Relaxed structures: Pm-3n Nb3Te(100) on I-42d AgAlS2(101)

5 cells of Nb3Te(100) on 4 of AgAlS2(101), with [02-1] along [010]; the film is strained by +0.1% and −2.8% in the plane and +0.9% along its normal. The learned potential PET-MAD placed the film on the substrate, for up to three pairs of terminations. DFT then relaxed up to 6 Å on each side of the interface, with the rest of the substrate held and the rest of the film rigid, and the same atoms of each slab alone.

The interface (32 Ag, 32 Al, 75 Nb, 64 S and 25 Te atoms), relaxed in r2SCAN+rVV10:
228
Lattice="-11.415 0 0 0 -11.7561 0 0 0 46.08" pbc="T T F"
S -7.201 -11.403 7.015
S -1.493 -11.403 7.015
S -10.054 -5.525 7.015
S -4.347 -5.525 7.015
S -7.33 -7.783 7.816
S -1.622 -7.783 7.816
S -10.183 -1.905 7.816
S -4.476 -1.905 7.816
Al -8.199 -9.785 8.031
Al -2.491 -9.785 8.031
Al -11.052 -3.907 8.031
Al -5.345 -3.907 8.031
Al -8.584 -6.083 8.566
Al -2.877 -6.083 8.566
Al -5.731 -0.205 8.566
Al -0.023 -0.205 8.566
S -10.099 -10.155 9.087
S -4.392 -10.155 9.087
S -7.246 -4.277 9.087
S -1.538 -4.277 9.087
Ag -5.843 -8.171 9.826
Ag -0.136 -8.171 9.826
Ag -8.697 -2.293 9.826
Ag -2.989 -2.293 9.826
S -9.724 -6.502 10.495
S -4.016 -6.502 10.495
S -6.87 -0.624 10.495
S -1.163 -0.624 10.495
Ag -8.556 -10.562 11.075
Ag -2.848 -10.562 11.075
Ag -11.41 -4.684 11.075
Ag -5.702 -4.684 11.075
S -7.134 -8.621 11.964
S -1.427 -8.621 11.964
S -9.988 -2.743 11.964
S -4.281 -2.743 11.964
Al -8.561 -6.927 12.368
Al -2.854 -6.927 12.368
Al -5.707 -1.049 12.368
Al 0 -1.049 12.368
S -10.24 -10.989 12.991
S -4.532 -10.989 12.991
S -7.386 -5.112 12.991
S -1.679 -5.112 12.991
Al -5.707 -9.174 13.615
Al 0 -9.174 13.615
Al -8.561 -3.296 13.615
Al -2.854 -3.296 13.615
S -9.988 -7.48 14.019
S -4.281 -7.48 14.019
S -7.134 -1.602 14.019
S -1.427 -1.602 14.019
Ag -8.561 -11.42 14.863
Ag -2.854 -11.42 14.863
Ag -5.707 -5.542 14.863
Ag 0 -5.542 14.863
S -6.883 -9.604 15.486
S -1.175 -9.604 15.486
S -9.736 -3.726 15.486
S -4.029 -3.726 15.486
Ag -8.561 -7.788 16.11
Ag -2.854 -7.788 16.11
Ag -5.707 -1.91 16.11
Ag 0 -1.91 16.11
S -9.988 -11.728 16.954
S -4.281 -11.728 16.954
S -7.134 -5.85 16.954
S -1.427 -5.85 16.954
Al -5.707 -10.034 17.357
Al 0 -10.034 17.357
Al -8.561 -4.156 17.357
Al -2.854 -4.156 17.357
S -10.24 -8.219 17.981
S -4.532 -8.219 17.981
S -7.386 -2.341 17.981
S -1.679 -2.341 17.981
Al -5.707 -6.403 18.605
Al 0 -6.403 18.605
Al -8.561 -0.525 18.605
Al -2.854 -0.525 18.605
S -7.134 -10.587 19.009
S -1.427 -10.587 19.009
S -9.988 -4.709 19.009
S -4.281 -4.709 19.009
Ag -8.561 -8.649 19.852
Ag -2.854 -8.649 19.852
Ag -5.707 -2.771 19.852
Ag 0 -2.771 19.852
S -6.883 -6.833 20.476
S -1.175 -6.833 20.476
S -9.736 -0.955 20.476
S -4.029 -0.955 20.476
Ag -5.901 -11.115 21.167
Ag -0.206 -11.088 21.2
Ag -3.014 -5.167 21.172
Ag -8.851 -5.281 21.256
S -4.4 -9.105 21.747
S -7.292 -3.266 21.738
S -10.117 -9.105 21.826
S -1.488 -3.254 21.926
Al -5.721 -7.377 22.292
Al -8.629 -1.552 22.33
Al -2.873 -1.503 22.347
Al -0.035 -7.34 22.377
S -7.345 -11.634 23.148
S -4.577 -5.622 23.122
S -1.762 -11.448 23.173
S -10.264 -5.649 23.337
Al -8.612 -9.753 23.377
Al -2.982 -9.538 23.411
Al -5.866 -3.761 23.388
Al -0.082 -3.766 23.62
S -7.371 -7.913 23.705
S -10.323 -1.859 23.806
S -1.649 -7.784 23.901
S -4.329 -2.2 23.904
S -4.276 -9.768 25.23
S -7.17 -3.989 25.168
S -9.689 -10.184 25.284
Ag -6.995 -0.91 25.62
Ag -4.266 -5.764 25.713
Ag -1.777 -11.178 25.848
Ag -0.377 -8.763 25.827
Ag -9.115 -7.574 25.838
S -0.953 -4.026 25.79
Ag -6.227 -7.785 25.914
Ag -9.257 -2.562 25.922
Ag -4.282 -0.662 25.851
Nb -10.342 -5.264 26.932
Nb -0.516 -1.742 26.911
Nb -7.94 -10.325 27.044
Nb -3.222 -8.364 26.957
Nb -5.672 -3.352 27.021
Te -1.029 -6.991 28.218
Te -10.144 -11.712 28.284
Nb -10.134 -8.781 28.334
Te -7.819 -4.746 28.302
Te -3.282 -2.394 28.26
Nb -3.264 -11.242 28.373
Nb -1.061 -9.955 28.395
Te -5.548 -9.473 28.375
Nb -7.825 -7.655 28.414
Nb -5.523 -6.506 28.382
Nb -3.372 -5.308 28.388
Nb -0.974 -4.098 28.407
Nb -7.802 -1.773 28.385
Nb -5.622 -0.598 28.369
Nb -10.109 -2.926 28.573
Nb -3.282 -8.252 29.635
Nb -10.157 -5.857 29.608
Nb -1.003 -1.2 29.593
Nb -7.884 -10.562 29.673
Nb -5.576 -3.526 29.682
Nb -0.457 -8.214 30.946
Nb -10.703 -10.576 30.953
Nb -5.012 -10.589 30.989
Te -2.151 -10.588 30.994
Te -9.008 -8.221 30.99
Nb -6.137 -8.244 30.99
Nb -7.294 -5.872 30.963
Te -4.433 -5.891 31.003
Nb -1.568 -5.891 30.954
Nb -8.418 -3.537 30.992
Nb -2.74 -3.519 30.968
Nb -9.591 -1.157 30.981
Te -6.717 -1.175 31.005
Nb -3.86 -1.196 30.963
Te -11.304 -3.537 31.051
Nb -7.871 -10.58 32.311
Nb -3.286 -8.236 32.295
Nb -10.143 -5.891 32.296
Nb -5.577 -3.535 32.314
Nb -1.022 -1.169 32.291
Nb -3.291 -11.18 33.639
Nb -1.019 -9.991 33.64
Te -5.579 -9.409 33.639
Nb -10.14 -8.829 33.639
Nb -7.868 -7.64 33.64
Te -1.013 -7.058 33.639
Nb -5.574 -6.478 33.639
Nb -3.302 -5.288 33.64
Te -7.862 -4.707 33.639
Nb -1.008 -4.127 33.639
Nb -10.151 -2.937 33.64
Te -3.296 -2.356 33.639
Nb -7.857 -1.775 33.639
Nb -5.585 -0.586 33.64
Te -10.145 -0.005 33.639
Nb -7.862 -10.584 34.998
Nb -3.296 -8.233 34.998
Nb -10.145 -5.882 34.998
Nb -5.579 -3.531 34.998
Nb -1.013 -1.179 34.998
Te -2.155 -10.584 36.188
Te -9.004 -8.232 36.188
Te -4.438 -5.881 36.188
Te -11.287 -3.53 36.188
Te -6.721 -1.179 36.188
Nb -10.705 -10.59 36.317
Nb -5.021 -10.579 36.314
Nb -6.139 -8.239 36.317
Nb -0.455 -8.228 36.314
Nb -7.304 -5.877 36.314
Nb -1.573 -5.888 36.317
Nb -8.422 -3.536 36.317
Nb -2.738 -3.526 36.314
Nb -9.587 -1.174 36.314
Nb -3.856 -1.185 36.317
Nb -7.863 -10.586 37.703
Nb -3.297 -8.235 37.703
Nb -10.146 -5.884 37.703
Nb -5.58 -3.532 37.703
Nb -1.014 -1.181 37.703
Nb -3.241 -11.142 38.726
Nb -1.069 -10.026 38.726
Nb -10.09 -8.791 38.726
Nb -7.918 -7.675 38.726
Nb -5.524 -6.439 38.726
Nb -3.352 -5.323 38.726
Nb -0.958 -4.088 38.726
Nb -10.201 -2.972 38.726
Nb -7.807 -1.737 38.726
Nb -5.635 -0.621 38.726
Te -5.583 -9.411 39.113
Te -1.017 -7.06 39.113
Te -7.866 -4.708 39.113
Te -3.3 -2.357 39.113
Te -10.149 -0.006 39.113

The strained slab of Pm-3n Nb3Te(100) alone (75 Nb and 25 Te atoms), relaxed in r2SCAN+rVV10:
100
Lattice="-11.415 0 0 0 -11.7561 0 0 0 25.6" pbc="T T F"
Nb -7.873 -10.575 6.819
Nb -3.307 -8.223 6.819
Nb -10.156 -5.872 6.819
Nb -5.59 -3.521 6.819
Nb -1.024 -1.17 6.819
Te -10.158 -11.748 7.861
Te -5.592 -9.397 7.861
Te -1.026 -7.045 7.861
Te -7.875 -4.694 7.861
Te -3.309 -2.343 7.861
Nb -3.255 -11.163 8.05
Nb -1.08 -9.983 8.049
Nb -10.104 -8.811 8.05
Nb -7.929 -7.632 8.049
Nb -5.538 -6.46 8.05
Nb -3.363 -5.28 8.049
Nb -0.972 -4.109 8.05
Nb -10.212 -2.929 8.049
Nb -7.821 -1.758 8.05
Nb -5.646 -0.578 8.049
Nb -7.874 -10.573 9.327
Nb -3.308 -8.222 9.327
Nb -10.157 -5.871 9.327
Nb -5.591 -3.52 9.327
Nb -1.025 -1.168 9.327
Nb -10.713 -10.586 10.611
Nb -5.035 -10.561 10.611
Nb -6.147 -8.235 10.611
Nb -0.469 -8.21 10.611
Nb -7.318 -5.858 10.611
Nb -1.581 -5.884 10.611
Nb -8.43 -3.533 10.611
Nb -2.752 -3.507 10.611
Nb -9.601 -1.156 10.611
Nb -3.864 -1.181 10.611
Te -2.167 -10.573 10.664
Te -9.016 -8.222 10.664
Te -4.45 -5.871 10.664
Te -11.299 -3.519 10.664
Te -6.733 -1.168 10.664
Nb -7.874 -10.573 11.97
Nb -3.308 -8.222 11.97
Nb -10.157 -5.871 11.97
Nb -5.591 -3.519 11.97
Nb -1.025 -1.168 11.97
Te -10.157 -11.749 13.294
Nb -3.303 -11.169 13.294
Nb -1.032 -9.979 13.296
Te -5.591 -9.398 13.294
Nb -10.152 -8.817 13.294
Nb -7.881 -7.628 13.296
Te -1.025 -7.046 13.294
Nb -5.586 -6.466 13.294
Nb -3.315 -5.277 13.296
Te -7.874 -4.695 13.294
Nb -1.02 -4.115 13.294
Nb -10.164 -2.925 13.296
Te -3.308 -2.344 13.294
Nb -7.869 -1.764 13.294
Nb -5.598 -0.574 13.296
Nb -7.874 -10.573 14.653
Nb -3.308 -8.221 14.653
Nb -10.157 -5.87 14.653
Nb -5.591 -3.519 14.653
Nb -1.025 -1.168 14.653
Te -2.168 -10.572 15.844
Te -9.017 -8.221 15.844
Te -4.451 -5.869 15.844
Te -11.3 -3.518 15.844
Te -6.734 -1.167 15.844
Nb -10.717 -10.578 15.972
Nb -5.033 -10.568 15.97
Nb -6.151 -8.227 15.972
Nb -0.467 -8.216 15.97
Nb -7.316 -5.865 15.97
Nb -1.585 -5.876 15.972
Nb -8.434 -3.525 15.972
Nb -2.75 -3.514 15.97
Nb -9.599 -1.163 15.97
Nb -3.868 -1.173 15.972
Nb -7.876 -10.574 17.358
Nb -3.31 -8.223 17.358
Nb -10.159 -5.872 17.358
Nb -5.593 -3.521 17.358
Nb -1.027 -1.169 17.358
Nb -3.253 -11.13 18.381
Nb -1.081 -10.014 18.381
Nb -10.102 -8.779 18.381
Nb -7.93 -7.663 18.381
Nb -5.536 -6.428 18.381
Nb -3.364 -5.311 18.381
Nb -0.97 -4.076 18.381
Nb -10.213 -2.96 18.381
Nb -7.819 -1.725 18.381
Nb -5.647 -0.609 18.381
Te -10.161 -11.75 18.769
Te -5.595 -9.399 18.769
Te -1.029 -7.048 18.769
Te -7.878 -4.697 18.769
Te -3.312 -2.345 18.769

The interface (32 Ag, 32 Al, 75 Nb, 64 S and 25 Te atoms), relaxed in r2SCAN+rVV10:
228
Lattice="-11.415 0 0 0 -11.7561 0 0 0 46.08" pbc="T T F"
S -9.411 -9.18 7.132
S -3.704 -9.18 7.132
S -6.558 -3.302 7.132
S -0.85 -3.302 7.132
Ag -11.216 -10.603 7.609
Ag -5.509 -10.603 7.609
Ag -8.363 -4.724 7.609
Ag -2.655 -4.724 7.609
Ag -11.116 -7.869 8.39
Ag -5.409 -7.869 8.39
Ag -8.263 -1.991 8.39
Ag -2.555 -1.991 8.39
S -7.259 -11.469 8.938
S -1.552 -11.469 8.938
S -10.113 -5.591 8.938
S -4.405 -5.591 8.938
Al -8.637 -9.648 9.15
Al -2.93 -9.648 9.15
Al -5.784 -3.77 9.15
Al -0.076 -3.77 9.15
S -7.407 -7.872 9.876
S -1.7 -7.872 9.876
S -10.261 -1.994 9.876
S -4.554 -1.994 9.876
Al -8.556 -6.038 10.528
Al -2.849 -6.038 10.528
Al -11.41 -0.16 10.528
Al -5.703 -0.16 10.528
S -9.981 -10.221 10.914
S -4.273 -10.221 10.914
S -7.127 -4.343 10.914
S -1.419 -4.343 10.914
Ag -5.729 -8.303 11.751
Ag -0.021 -8.303 11.751
Ag -8.582 -2.425 11.751
Ag -2.875 -2.425 11.751
S -9.736 -6.497 12.386
S -4.029 -6.497 12.386
S -6.883 -0.619 12.386
S -1.175 -0.619 12.386
Ag -8.561 -10.559 13.01
Ag -2.854 -10.559 13.01
Ag -5.707 -4.681 13.01
Ag 0 -4.681 13.01
S -7.134 -8.621 13.853
S -1.427 -8.621 13.853
S -9.988 -2.743 13.853
S -4.281 -2.743 13.853
Al -8.561 -6.927 14.257
Al -2.854 -6.927 14.257
Al -5.707 -1.049 14.257
Al 0 -1.049 14.257
S -10.24 -10.989 14.881
S -4.532 -10.989 14.881
S -7.386 -5.112 14.881
S -1.679 -5.112 14.881
Al -5.707 -9.174 15.505
Al 0 -9.174 15.505
Al -8.561 -3.296 15.505
Al -2.854 -3.296 15.505
S -9.988 -7.48 15.908
S -4.281 -7.48 15.908
S -7.134 -1.602 15.908
S -1.427 -1.602 15.908
Ag -8.561 -11.42 16.752
Ag -2.854 -11.42 16.752
Ag -5.707 -5.542 16.752
Ag 0 -5.542 16.752
S -6.883 -9.604 17.376
S -1.175 -9.604 17.376
S -9.736 -3.726 17.376
S -4.029 -3.726 17.376
Ag -8.561 -7.788 17.999
Ag -2.854 -7.788 17.999
Ag -5.707 -1.91 17.999
Ag 0 -1.91 17.999
S -9.988 -11.728 18.843
S -4.281 -11.728 18.843
S -7.134 -5.85 18.843
S -1.427 -5.85 18.843
Al -5.707 -10.034 19.247
Al 0 -10.034 19.247
Al -8.561 -4.156 19.247
Al -2.854 -4.156 19.247
S -10.24 -8.219 19.871
S -4.532 -8.219 19.871
S -7.386 -2.341 19.871
S -1.679 -2.341 19.871
Al -5.707 -6.403 20.494
Al 0 -6.403 20.494
Al -8.561 -0.525 20.494
Al -2.854 -0.525 20.494
S -7.117 -10.601 20.937
S -1.368 -10.638 20.943
S -9.97 -4.723 20.934
S -4.253 -4.739 20.957
Ag -2.529 -8.481 21.477
Ag -8.703 -8.797 21.859
Ag -5.97 -3.014 21.9
Ag -0.142 -2.921 21.895
S -7.069 -6.809 22.248
S -4.192 -1.142 22.172
S -9.914 -0.915 22.218
S -1.009 -6.7 22.468
Ag -5.447 -10.79 22.952
Ag -11.346 -10.576 23.118
Ag -2.827 -5.031 23.129
Ag -9.022 -5.193 23.317
S -3.999 -8.829 23.526
Al -5.615 -7.321 23.835
S -7.489 -3.247 23.931
Al -2.928 -1.601 23.921
Al -8.596 -1.284 23.953
S -9.82 -8.91 24.228
S -1.306 -3.161 24.184
Al -11.19 -7.07 24.354
S -7.051 -11.687 24.735
S -1.922 -11.477 24.655
S -4.783 -5.436 24.747
S -6.606 -8.404 25.539
S -10.385 -5.323 25.547
S -4.292 -2.005 25.639
S -10.118 -0.743 25.574
Al -8.235 -10.075 25.824
Al -3.572 -8.879 25.779
S -1.351 -7.826 25.76
Al -6.117 -3.704 25.752
Al -0.864 -1.439 25.855
Nb -3.522 -11.582 26.767
Nb -1.071 -4.305 26.786
Nb -10.652 -8.858 26.852
Nb -5.775 -6.53 26.924
Nb -8.129 -1.672 26.861
Nb -5.883 -9.394 28.011
Nb -10.498 -5.933 28.107
Te -3.504 -5.306 28.096
Te -10.346 -3.018 28.148
Nb -3.552 -2.382 28.127
Nb -10.364 -0.05 28.091
Te -1.34 -10.185 28.157
Te -8.214 -7.652 28.222
Nb -1.249 -7.165 28.212
Nb -8.046 -4.758 28.193
Te -5.893 -0.566 28.167
Nb -8.17 -10.562 28.422
Nb -3.647 -8.274 28.376
Nb -5.887 -3.583 28.407
Nb -1.277 -1.338 28.415
Nb -3.6 -11.261 29.524
Nb -10.477 -8.902 29.524
Nb -1.266 -4.204 29.496
Nb -8.134 -1.773 29.526
Nb -5.834 -6.531 29.555
Nb -0.751 -11.222 30.849
Nb -1.854 -8.89 30.844
Nb -8.707 -6.535 30.831
Nb -3.009 -6.508 30.845
Te -0.153 -6.531 30.843
Nb -9.865 -4.177 30.804
Nb -4.123 -4.191 30.833
Nb -10.972 -1.841 30.845
Te -9.324 -11.235 30.899
Nb -6.427 -11.242 30.852
Nb -7.575 -8.864 30.858
Te -4.736 -8.903 30.88
Te -7.01 -4.174 30.899
Te -2.454 -1.854 30.898
Nb -5.292 -1.801 30.851
Nb -3.575 -11.23 32.188
Nb -10.43 -8.854 32.186
Nb -5.861 -6.528 32.186
Nb -1.272 -4.191 32.174
Nb -8.144 -1.827 32.186
Nb -8.147 -10.636 33.515
Te -1.291 -10.055 33.514
Nb -5.852 -9.474 33.514
Nb -3.581 -8.285 33.515
Te -8.14 -7.703 33.514
Nb -1.286 -7.123 33.514
Nb -10.43 -5.934 33.515
Te -3.574 -5.352 33.514
Nb -8.135 -4.772 33.514
Nb -5.864 -3.582 33.515
Te -10.423 -3.001 33.514
Nb -3.569 -2.421 33.514
Nb -1.298 -1.231 33.515
Te -5.857 -0.65 33.514
Nb -10.418 -0.069 33.514
Nb -3.574 -11.229 34.873
Nb -10.423 -8.878 34.873
Nb -5.857 -6.527 34.873
Nb -1.291 -4.176 34.873
Nb -8.14 -1.825 34.873
Te -9.283 -11.229 36.063
Te -4.717 -8.878 36.063
Te -0.151 -6.526 36.063
Te -7 -4.175 36.063
Te -2.434 -1.824 36.063
Nb -6.417 -11.235 36.191
Nb -0.733 -11.225 36.189
Nb -7.582 -8.873 36.189
Nb -1.851 -8.884 36.191
Nb -8.7 -6.533 36.191
Nb -3.016 -6.522 36.189
Nb -9.865 -4.171 36.189
Nb -4.134 -4.181 36.191
Nb -10.983 -1.83 36.191
Nb -5.299 -1.82 36.189
Nb -3.576 -11.231 37.577
Nb -10.425 -8.88 37.577
Nb -5.859 -6.529 37.577
Nb -1.293 -4.178 37.577
Nb -8.142 -1.826 37.577
Nb -8.196 -10.671 38.6
Nb -5.802 -9.436 38.6
Nb -3.63 -8.32 38.6
Nb -1.236 -7.085 38.6
Nb -10.479 -5.968 38.6
Nb -8.085 -4.733 38.6
Nb -5.913 -3.617 38.6
Nb -3.519 -2.382 38.6
Nb -1.347 -1.266 38.6
Nb -10.368 -0.031 38.6
Te -1.295 -10.056 38.988
Te -8.144 -7.705 38.988
Te -3.578 -5.354 38.988
Te -10.427 -3.002 38.988
Te -5.861 -0.651 38.988

The interface (32 Ag, 32 Al, 75 Nb, 64 S and 25 Te atoms), relaxed in r2SCAN+rVV10:
228
Lattice="-11.415 0 0 0 -11.7561 0 0 0 46.08" pbc="T T F"
S -7.201 -11.403 6.885
S -1.493 -11.403 6.885
S -10.054 -5.525 6.885
S -4.347 -5.525 6.885
S -7.33 -7.783 7.686
S -1.622 -7.783 7.686
S -10.183 -1.905 7.686
S -4.476 -1.905 7.686
Al -8.199 -9.785 7.9
Al -2.491 -9.785 7.9
Al -11.052 -3.907 7.9
Al -5.345 -3.907 7.9
Al -8.584 -6.083 8.436
Al -2.877 -6.083 8.436
Al -5.731 -0.205 8.436
Al -0.023 -0.205 8.436
S -10.099 -10.155 8.957
S -4.392 -10.155 8.957
S -7.246 -4.277 8.957
S -1.538 -4.277 8.957
Ag -5.843 -8.171 9.696
Ag -0.136 -8.171 9.696
Ag -8.697 -2.293 9.696
Ag -2.989 -2.293 9.696
S -9.724 -6.502 10.364
S -4.016 -6.502 10.364
S -6.87 -0.624 10.364
S -1.163 -0.624 10.364
Ag -8.556 -10.562 10.944
Ag -2.848 -10.562 10.944
Ag -11.41 -4.684 10.944
Ag -5.702 -4.684 10.944
S -7.134 -8.621 11.834
S -1.427 -8.621 11.834
S -9.988 -2.743 11.834
S -4.281 -2.743 11.834
Al -8.561 -6.927 12.238
Al -2.854 -6.927 12.238
Al -5.707 -1.049 12.238
Al 0 -1.049 12.238
S -10.24 -10.989 12.861
S -4.532 -10.989 12.861
S -7.386 -5.112 12.861
S -1.679 -5.112 12.861
Al -5.707 -9.174 13.485
Al 0 -9.174 13.485
Al -8.561 -3.296 13.485
Al -2.854 -3.296 13.485
S -9.988 -7.48 13.889
S -4.281 -7.48 13.889
S -7.134 -1.602 13.889
S -1.427 -1.602 13.889
Ag -8.561 -11.42 14.732
Ag -2.854 -11.42 14.732
Ag -5.707 -5.542 14.732
Ag 0 -5.542 14.732
S -6.883 -9.604 15.356
S -1.175 -9.604 15.356
S -9.736 -3.726 15.356
S -4.029 -3.726 15.356
Ag -8.561 -7.788 15.98
Ag -2.854 -7.788 15.98
Ag -5.707 -1.91 15.98
Ag 0 -1.91 15.98
S -9.988 -11.728 16.824
S -4.281 -11.728 16.824
S -7.134 -5.85 16.824
S -1.427 -5.85 16.824
Al -5.707 -10.034 17.227
Al 0 -10.034 17.227
Al -8.561 -4.156 17.227
Al -2.854 -4.156 17.227
S -10.24 -8.219 17.851
S -4.532 -8.219 17.851
S -7.386 -2.341 17.851
S -1.679 -2.341 17.851
Al -5.707 -6.403 18.475
Al 0 -6.403 18.475
Al -8.561 -0.525 18.475
Al -2.854 -0.525 18.475
S -7.134 -10.587 18.879
S -1.427 -10.587 18.879
S -9.988 -4.709 18.879
S -4.281 -4.709 18.879
Ag -8.561 -8.649 19.722
Ag -2.854 -8.649 19.722
Ag -5.707 -2.771 19.722
Ag 0 -2.771 19.722
S -6.883 -6.833 20.346
S -1.175 -6.833 20.346
S -9.736 -0.955 20.346
S -4.029 -0.955 20.346
Ag -5.843 -11.032 20.998
Ag -0.094 -10.976 21.026
Ag -8.794 -5.203 21.095
Ag -3.045 -5.172 21.078
S -4.375 -9.09 21.707
S -1.408 -3.271 21.747
S -7.219 -3.248 21.698
S -10.017 -9.039 21.782
Al -2.764 -1.521 22.095
Al -5.805 -7.426 22.233
Al -0.045 -7.371 22.229
Al -8.596 -1.518 22.201
S -1.711 -11.471 22.939
S -7.442 -11.442 22.897
S -4.612 -5.655 23.048
S -10.321 -5.605 23.105
Al -3.038 -9.679 23.413
Al -5.838 -3.781 23.387
Al -8.655 -9.601 23.493
Al -11.407 -3.642 23.476
S -4.312 -2.155 23.56
S -1.649 -7.916 23.729
S -7.242 -7.882 23.899
S -9.959 -2.015 23.872
Ag -5.753 -0.428 24.712
Ag -0.461 -0.535 25.014
Ag -2.844 -5.866 25.061
Ag -8.715 -5.84 25.134
S -10.044 -10.106 25.248
S -4.41 -9.998 25.197
S -7.026 -3.533 25.287
S -1.272 -3.461 25.365
Ag -5.332 -7.117 25.792
Ag -3.667 -2.033 25.945
Ag -8.046 -11.679 25.958
Ag -1.247 -8.99 25.95
Te -11.371 -6.786 27.416
Nb -6.323 -2.15 27.401
Nb -5.146 -11.576 27.472
Te -2.266 -11.557 27.543
Te -6.898 -9.218 27.53
Nb -3.962 -9.163 27.521
Nb -7.456 -4.622 27.519
Te -9.228 -2.226 27.478
Nb -0.637 -2.164 27.536
Nb -10.831 -11.566 27.588
Nb -9.753 -9.226 27.614
Nb -1.736 -4.57 27.575
Te -4.577 -4.516 27.572
Nb -2.864 -6.907 27.71
Nb -8.562 -6.864 27.755
Nb -1.159 -9.189 28.741
Nb -5.726 -6.869 28.707
Nb -10.271 -4.535 28.73
Nb -3.47 -2.131 28.737
Nb -8.004 -11.609 28.756
Nb -1.15 -6.286 30.148
Te -1.158 -3.337 30.133
Nb -8.012 -2.757 30.122
Nb -10.279 -1.568 30.129
Te -5.728 -1 30.121
Nb -3.438 -10.979 30.156
Te -10.29 -10.394 30.169
Nb -5.726 -9.816 30.153
Nb -7.998 -8.657 30.172
Te -3.457 -8.056 30.204
Nb -10.314 -7.452 30.158
Te -8.002 -5.681 30.213
Nb -3.455 -5.098 30.175
Nb -5.732 -3.923 30.165
Nb -1.169 -0.393 30.163
Nb -8.003 -11.579 31.445
Nb -10.31 -4.511 31.438
Nb -3.443 -2.168 31.444
Nb -1.155 -9.224 31.451
Nb -5.729 -6.872 31.451
Nb -10.855 -11.57 32.794
Nb -5.169 -11.575 32.794
Te -2.304 -11.572 32.794
Nb -9.735 -9.224 32.794
Te -6.87 -9.221 32.794
Nb -4.006 -9.219 32.794
Nb -8.572 -6.868 32.794
Nb -2.886 -6.872 32.794
Te -0.021 -6.87 32.794
Nb -7.452 -4.521 32.794
Te -4.587 -4.519 32.794
Nb -1.723 -4.516 32.794
Te -9.153 -2.167 32.794
Nb -6.289 -2.165 32.794
Nb -0.603 -2.17 32.794
Nb -8.012 -11.572 34.117
Nb -1.163 -9.221 34.117
Nb -5.729 -6.87 34.117
Nb -10.295 -4.519 34.117
Nb -3.446 -2.167 34.117
Te -10.296 -10.399 35.39
Te -3.447 -8.048 35.39
Te -8.013 -5.697 35.39
Te -1.164 -3.345 35.39
Te -5.73 -0.994 35.39
Nb -3.435 -10.984 35.478
Nb -5.743 -9.81 35.477
Nb -8.001 -8.633 35.478
Nb -10.309 -7.459 35.477
Nb -1.152 -6.282 35.478
Nb -3.46 -5.108 35.477
Nb -5.718 -3.93 35.478
Nb -8.026 -2.757 35.477
Nb -10.284 -1.579 35.478
Nb -1.177 -0.405 35.477
Nb -8.011 -11.574 36.776
Nb -1.163 -9.223 36.776
Nb -5.729 -6.871 36.776
Nb -10.294 -4.52 36.776
Nb -3.446 -2.169 36.776
Nb -5.19 -11.612 37.992
Nb -10.836 -11.538 37.996
Nb -9.756 -9.261 37.992
Nb -3.987 -9.187 37.996
Nb -2.907 -6.91 37.992
Nb -8.553 -6.835 37.996
Nb -7.473 -4.559 37.992
Nb -1.704 -4.484 37.996
Nb -0.624 -2.207 37.992
Nb -6.27 -2.133 37.996
Te -2.306 -11.575 38.272
Te -6.872 -9.224 38.272
Te -0.023 -6.872 38.272
Te -4.589 -4.521 38.272
Te -9.155 -2.17 38.272
Nb -8.024 -11.571 39.247
Nb -1.175 -9.219 39.247
Nb -5.741 -6.868 39.247
Nb -10.307 -4.517 39.247
Nb -3.458 -2.166 39.247
